Crystal record: K2CdF2Cl2 (P4/mmm)

K2CdF2Cl2 was built from K2CdF2I2 (P4/mmm; itself a randomly generated crystal) by replacing I by Cl.

Structure relaxed by r2SCAN+D3(BJ) in the program VASP. Also run on that structure: the hybrid HSE06@PBE (GPAW). Relaxed separately: rev-vdW-DF2 (VASP).

Computing times, on virtual CPUs of a shared Intel Xeon server
Method | k-points | One run
r2SCAN+D3(BJ) (VASP) | 6×6×3 | not given
rev-vdW-DF2 (VASP) | 6×6×3 | not given
r2SCAN+rVV10 (VASP) | 6×6×3 | not given
HSE06@PBE (GPAW) | 3×3×2 | 74 s on 2 CPUs
One run is the wall time to compute the 7-atom cell from scratch, at fixed geometry with those k-points, plus any analysis of its bands, orbitals and charges, which differs between methods.

A machine-learned potential finds that this structure, once disturbed, distorts and gains at least 57 meV per atom.

{"space_group": "P4/mmm (No. 123)", "abc_angstrom": [4.45, 4.45, 8.872], "angles": [90, 90, 90], "sites": [["F", "2e", 0, 0.5, 0.5], ["K", "2h", 0.5, 0.5, 0.2831], ["Cd", "1b", 0, 0, 0.5], ["Cl", "2g", 0, 0, 0.211]]}

Band gap (eV): r2SCAN+D3(BJ) gives 4.11, HSE06@PBE gives 4.85, rev-vdW-DF2 gives 3.25
Formation energy (eV/atom): r2SCAN+D3(BJ) gives −2.351
Volume per atom (Å³): r2SCAN+D3(BJ) gives 25.09, rev-vdW-DF2 gives 25.65
Harmonic-mean electron mass (m_e): r2SCAN+D3(BJ) gives 0.498, rev-vdW-DF2 gives 0.475
Harmonic-mean hole mass (m_e): r2SCAN+D3(BJ) gives 1.16, rev-vdW-DF2 gives 1.16

In r2SCAN+D3(BJ) the gap is indirect; the valence edge is mainly Cl p. Local-orbital LDA in the program SIESTA disagrees on the volume per atom, giving 22.50 Å³.

At 0 K, local-orbital LDA in the program SIESTA finds no imaginary vibration at the zone centre, though the machine-learned potential SevenNet-l3i5+D3(BJ) finds almost no stiffness against one strain.